Relaxed point defects in RbLuSe2 (P63mc)

Each is one defect in a periodic cell, named by the atoms that it adds and removes. Nearby atoms may have rearranged, and its site needn't be the most stable one. Unless it was free, the lattice is the bulk crystal's, which may come from another functional.

One Se vacancy (Lu14Rb14Se27, charge +2), relaxed in r2SCAN+rVV10:
55
Lattice="8.2016 7.1028 0 -2.0504 10.6542 0 0 0 15.9503" pbc="T T T"
Lu 2.047 5.921 0.002
Lu 0.007 9.472 0.003
Lu 4.103 9.461 0.002
Se -0.018 4.726 1.531
Se 4.099 4.739 1.547
Se 6.165 8.274 1.533
Se 4.095 11.831 1.548
Se 0.003 11.854 1.534
Se 6.156 15.385 1.547
Se 2.05 8.285 1.556
Rb 0 2.365 3.979
Rb 1.993 5.872 3.95
Rb 6.183 5.905 3.989
Rb 4.165 9.445 3.952
Rb -0.012 9.54 3.952
Rb 6.121 12.997 3.99
Rb 2.046 13.057 3.992
Se 3.977 7.02 6.383
Se -0.019 7.249 6.377
Se 2.18 10.595 6.386
Se 1.965 3.5 6.549
Se 4.1 14.207 6.479
Se -0.009 0.094 6.552
Se 6.238 10.603 6.551
Lu -0.003 5.026 7.807
Lu 5.905 8.135 7.813
Lu 0.243 11.701 7.814
Lu 4.064 4.662 8
Lu 2.044 8.285 8.029
Lu 4.183 11.842 8.002
Lu 6.106 15.453 8
Se 1.994 5.879 9.52
Se 6.126 5.966 9.522
Se 4.157 9.436 9.518
Se -0.001 9.54 9.519
Se 2.026 12.974 9.516
Se 6.212 13.018 9.524
Rb 4.106 4.732 12.049
Rb -0.001 4.772 12.096
Rb 2.051 8.284 12.06
Rb 6.122 8.264 12.093
Rb 0.038 11.821 12.095
Rb 4.102 11.839 12.054
Rb 6.148 15.387 12.051
Se 2.056 3.554 14.401
Se -0.002 7.108 14.414
Se 4.101 7.095 14.413
Se -2.044 10.649 14.399
Se 2.062 10.652 14.414
Se 6.152 10.651 14.401
Se 4.104 14.205 14.401
Lu 0.002 2.364 15.937
Lu 6.155 5.907 15.948
Lu 2.06 13.027 15.948
Lu 6.141 13.022 15.948

One Lu vacancy (Lu13Rb14Se28, charge -3), relaxed in r2SCAN+rVV10:
55
Lattice="8.2016 7.1028 0 -2.0504 10.6542 0 0 0 15.9503" pbc="T T T"
Lu 2.024 5.849 0.003
Lu 4.178 9.476 0
Se 2.045 8.288 1.488
Se 4.102 4.693 1.556
Se 0.014 4.956 1.645
Se 0.199 11.715 1.643
Se 4.135 11.856 1.561
Se 6.119 15.406 1.56
Se 5.938 8.169 1.651
Rb -0.003 2.359 3.614
Rb 6.138 5.885 3.989
Rb 2.115 5.965 3.96
Rb 0.009 9.395 3.961
Rb 4.025 9.502 3.961
Rb 2.08 13.025 3.986
Rb 6.138 13.042 3.986
Se 0.002 0.009 6.412
Se 2.036 3.547 6.414
Se 6.157 10.645 6.416
Se 0.008 7.098 6.458
Se 4.099 7.114 6.459
Se 2.04 10.646 6.461
Se 4.1 14.205 6.466
Lu 0.002 4.721 7.964
Lu 4.086 4.734 7.976
Lu 2.051 8.283 8.002
Lu 6.166 8.292 7.962
Lu -0.012 11.843 7.963
Lu 4.109 11.826 7.979
Lu 6.161 15.402 7.977
Se 0.004 2.368 9.509
Se 2.046 5.908 9.53
Se 6.165 5.929 9.502
Se 0.002 9.481 9.529
Se 4.117 9.466 9.526
Se 2.037 13.024 9.503
Se 6.161 13.008 9.505
Rb 0.011 4.662 12.141
Rb 4.206 4.789 12.069
Rb 2.054 8.281 12.081
Rb 6.209 8.33 12.137
Rb -0.062 11.865 12.138
Rb 4.007 11.889 12.072
Rb 6.155 15.283 12.071
Se 2.185 3.617 14.338
Se 6.042 10.727 14.346
Se 6.142 17.628 14.345
Se 0.027 7.085 14.399
Se 4.107 7.13 14.397
Se 2.027 10.636 14.395
Se 4.109 14.202 14.457
Lu 6.194 5.983 15.938
Lu -0.044 9.528 15.948
Lu 1.974 13.022 15.94
Lu 6.192 12.952 15.944

One interstitial Se atom (Lu14Rb14Se29, charge -2), loosely relaxed in r2SCAN+rVV10:
57
Lattice="8.2016 7.1028 0 -2.0504 10.6542 0 0 0 15.9503" pbc="T T T"
Lu -0.162 9.554 0.25
Lu 0.015 2.196 0.251
Lu 6.299 6.02 0.257
Se 4.105 11.828 1.414
Se 0.048 4.666 1.539
Se 4.128 4.807 1.532
Se 1.956 8.281 1.542
Se 5.678 8.538 1.541
Se 0.485 12.09 1.538
Se 6.123 14.856 1.531
Se 0.013 0.01 1.972
Rb 2.054 5.922 3.964
Rb 3.932 9.573 3.983
Rb 6.149 12.841 3.985
Rb 2.219 13.117 3.984
Rb 0.008 2.427 4.065
Rb 6.098 5.904 4.058
Rb 0.041 9.439 4.069
Se 2.065 3.562 6.457
Se -0.006 7.087 6.457
Se 4.083 7.12 6.456
Se 8.198 7.107 6.476
Se 6.127 10.637 6.486
Se 2.037 10.687 6.488
Se 4.128 14.205 6.486
Lu -0.001 4.736 7.996
Lu 4.103 4.742 7.995
Lu 2.046 8.292 7.996
Lu 6.146 8.277 7.999
Lu 4.099 11.843 8.018
Lu -0.012 11.853 8
Lu 6.166 15.398 8
Se -0.015 2.38 9.535
Se 2.053 5.922 9.536
Se 6.155 5.904 9.533
Se 0.018 9.485 9.534
Se 4.101 9.465 9.542
Se 2.045 13.032 9.544
Se 6.161 13.03 9.543
Rb 6.145 8.191 12.047
Rb 6.242 15.436 12.049
Rb -0.006 4.743 12.077
Rb 4.101 4.729 12.076
Rb 2.062 8.281 12.075
Rb 4.104 11.834 12.065
Rb -0.079 11.891 12.051
Se 6.176 10.494 14.34
Se 1.908 10.706 14.325
Se 4.231 14.297 14.328
Se 2.017 3.56 14.411
Se 0.026 7.133 14.416
Se 4.12 7.068 14.414
Se 8.199 7.107 14.401
Lu 3.938 9.525 15.795
Lu 6.188 12.856 15.79
Lu 2.177 13.138 15.782
Lu 2.056 5.924 15.925

One interstitial Rb atom (Lu14Rb15Se28, charge +1), relaxed in r2SCAN+rVV10:
57
Lattice="8.2016 7.1028 0 -2.0504 10.6542 0 0 0 15.9503" pbc="T T T"
Se 4.062 4.709 1.476
Se -0.01 4.78 1.476
Se 2.088 8.271 1.477
Se 6.075 8.328 1.48
Se 4.098 11.839 1.511
Se 0.07 11.878 1.483
Se 6.146 15.306 1.48
Rb 8.198 7.1 3.293
Rb 2.047 5.922 3.995
Rb 4.188 9.508 4.034
Rb 2.036 12.93 4.033
Rb 6.077 13.082 4.032
Rb -0.012 2.959 4.155
Rb 5.64 5.61 4.155
Rb 0.52 9.191 4.158
Se -0.001 0.003 6.452
Se 2.101 3.579 6.468
Se -0.007 7.05 6.467
Se 4.053 7.138 6.468
Se 2.092 10.668 6.497
Se 6.119 10.688 6.496
Se 4.087 14.165 6.496
Lu 0.004 4.731 8.032
Lu 4.108 4.745 8.033
Lu 2.042 8.292 8.032
Lu 6.142 8.299 7.988
Lu 0.014 11.847 7.989
Lu 6.15 15.379 7.988
Lu 4.102 11.842 8.058
Se 0.006 2.355 9.514
Se 2.054 5.922 9.549
Se 6.169 5.932 9.515
Se -0.013 9.48 9.515
Se 4.106 9.458 9.555
Se 2.039 13.031 9.556
Se 6.167 13.035 9.555
Rb 0.004 4.724 11.994
Rb 4.111 4.746 11.994
Rb 2.04 8.292 11.993
Rb 6.169 8.27 11.988
Rb -0.022 11.834 11.989
Rb 4.103 11.839 11.993
Rb 6.159 15.414 11.989
Se 0.002 0.001 14.418
Se 2.056 3.545 14.373
Se -0.006 7.104 14.372
Se 4.106 7.111 14.371
Se 6.158 10.638 14.361
Se 2.036 10.66 14.361
Se 4.115 14.218 14.359
Lu 0.006 2.398 15.893
Lu 2.051 5.92 15.875
Lu 6.121 5.909 15.889
Lu 0.022 9.452 15.891
Lu 4.073 9.5 15.874
Lu 2.089 13.032 15.873
Lu 6.139 12.985 15.871

One interstitial Lu atom (Lu15Rb14Se28, charge +3), relaxed in r2SCAN+rVV10:
57
Lattice="8.2016 7.1028 0 -2.0504 10.6542 0 0 0 15.9503" pbc="T T T"
Se 4.058 4.709 1.49
Se -0.006 4.784 1.489
Se 2.092 8.273 1.492
Se 4.097 11.84 1.564
Se 6.198 8.259 1.666
Se -0.047 11.807 1.668
Se 6.147 15.441 1.663
Lu 6.15 17.753 2.914
Rb 2.047 5.92 4.014
Rb 4.201 9.5 4.11
Rb 2.023 12.922 4.109
Rb 6.073 13.097 4.11
Rb -0.017 3.018 4.202
Rb 5.591 5.579 4.202
Rb 0.574 9.162 4.207
Se 8.197 7.099 5.706
Se 2.115 3.61 6.475
Se 0.011 7.018 6.471
Se 4.013 7.135 6.472
Se 2.12 10.657 6.514
Se 6.115 10.72 6.514
Se 4.058 14.144 6.514
Lu 6.067 8.335 7.927
Lu 0.09 11.893 7.936
Lu 6.151 15.295 7.929
Lu 0.024 4.72 8.05
Lu 4.106 4.77 8.049
Lu 2.018 8.279 8.045
Lu 4.101 11.84 8.08
Se 0.003 2.275 9.407
Se 6.234 5.969 9.41
Se -0.082 9.519 9.413
Se 2.052 5.923 9.597
Se 4.117 9.441 9.561
Se 2.022 13.03 9.569
Se 6.172 13.054 9.563
Rb -0.003 4.668 11.979
Rb 4.163 4.771 11.981
Rb 1.995 8.328 11.979
Rb 6.194 8.26 11.958
Rb -0.044 11.818 11.961
Rb 4.106 11.837 11.997
Rb 6.155 15.442 11.959
Se 2.087 3.52 14.413
Se -0.046 7.093 14.411
Se 4.116 7.153 14.411
Se 6.142 10.618 14.436
Se 2.032 10.686 14.434
Se 4.143 14.212 14.431
Se 0.001 0.001 14.485
Lu 0.028 2.44 15.874
Lu 2.053 5.923 15.895
Lu 6.075 5.906 15.87
Lu 0.052 9.416 15.871
Lu 4.034 9.516 15.927
Lu 6.147 12.939 15.923
Lu 2.128 13.064 15.922

Rb in place of one Lu atom (Lu13Rb15Se28, charge -2), relaxed in r2SCAN+rVV10:
56
Lattice="8.2016 7.1028 0 -2.0504 10.6542 0 0 0 15.9503" pbc="T T T"
Rb 0.004 2.365 0.06
Se 2.052 8.286 1.5
Se 4.089 4.674 1.553
Se 4.164 11.854 1.556
Se 6.11 15.428 1.556
Se 0.021 5.08 1.703
Se 5.839 8.119 1.699
Se 0.302 11.65 1.701
Rb 0.001 2.364 3.798
Rb 6.136 5.861 4.023
Rb 2.154 5.978 3.999
Rb 0.003 9.356 3.997
Rb 4.003 9.527 3.997
Rb 2.109 13.037 4.024
Rb 6.115 13.063 4.024
Se 0.004 0.003 6.409
Se 2.043 3.552 6.41
Se 6.154 10.647 6.411
Se 0.013 7.09 6.454
Se 4.105 7.122 6.455
Se 2.033 10.646 6.456
Se 4.101 14.205 6.468
Lu 0.005 4.722 7.958
Lu 4.091 4.744 7.965
Lu 2.052 8.284 7.996
Lu 6.166 8.294 7.957
Lu -0.012 11.842 7.956
Lu 4.101 11.825 7.967
Lu 6.168 15.394 7.968
Se 0.005 2.368 9.5
Se 2.051 5.91 9.523
Se 6.181 5.931 9.487
Se 0.003 9.479 9.522
Se 4.114 9.469 9.519
Se 2.03 13.036 9.486
Se 6.156 12.993 9.487
Rb 4.261 4.837 12.001
Rb 3.937 11.914 12.001
Rb 6.172 15.204 11.998
Rb 0.02 4.678 12.084
Rb 2.057 8.282 12.05
Rb 6.194 8.326 12.079
Rb -0.05 11.852 12.08
Se 2.312 3.678 14.271
Se 5.921 10.808 14.27
Se 6.137 17.476 14.269
Se 0.041 7.067 14.394
Se 4.121 7.149 14.394
Se 2.004 10.636 14.39
Se 4.109 14.201 14.436
Lu 2.066 5.904 15.947
Lu 6.149 5.927 15.939
Lu -0.013 9.465 15.944
Lu 4.111 9.485 15.941
Lu 2.049 13.007 15.944
Lu 6.17 13.02 15.944

Lu in place of one Rb atom (Lu15Rb13Se28, charge +2), relaxed in r2SCAN+rVV10:
56
Lattice="8.2016 7.1028 0 -2.0504 10.6542 0 0 0 15.9503" pbc="T T T"
Lu 0.006 2.365 0.104
Lu 2.088 5.914 0.063
Lu 6.182 5.911 0.074
Lu -0.019 9.451 0.065
Lu 4.094 9.504 0.062
Lu 2.046 13.043 0.072
Lu 6.13 13.001 0.074
Se 2.051 8.286 1.549
Se 4.11 4.743 1.579
Se 4.084 11.836 1.586
Se 6.159 15.376 1.583
Se 6.278 8.364 1.849
Se -0.121 11.906 1.842
Se -0.002 4.583 1.854
Rb 6.078 5.824 4.021
Rb 2.108 6.032 4.011
Rb 0.067 9.371 4.013
Rb 3.972 9.467 4.012
Rb 2.168 13.014 4.023
Rb 6.096 13.136 4.022
Lu -0.007 2.383 4.099
Se -0.002 0.194 6.073
Se 1.882 3.461 6.077
Se 6.31 10.563 6.076
Se 0.004 7.113 6.399
Se 4.088 7.112 6.402
Se 2.048 10.65 6.402
Se 4.096 14.211 6.418
Lu 6.162 8.303 7.849
Lu -0.02 11.844 7.849
Lu 0.008 4.727 7.85
Lu 4.145 4.788 7.92
Lu 2.047 8.291 7.947
Lu 4.037 11.858 7.921
Lu 6.169 15.334 7.917
Se 0 2.373 9.382
Se 2.047 5.868 9.428
Se 6.193 5.948 9.406
Se -0.045 9.507 9.429
Se 4.153 9.496 9.423
Se 2.007 13.047 9.406
Se 6.155 12.981 9.403
Rb -0.009 4.713 12
Rb 4.111 4.747 12.019
Rb 2.051 8.286 12.021
Rb 6.18 8.29 11.998
Rb 4.088 11.837 12.022
Rb -0.014 11.861 11.999
Rb 6.161 15.378 12.021
Se 0.009 0.018 14.495
Se 2.036 3.548 14.499
Se 0.002 7.06 14.506
Se 4.144 7.121 14.502
Se 6.173 10.638 14.502
Se 2.019 10.674 14.496
Se 4.104 14.205 14.481
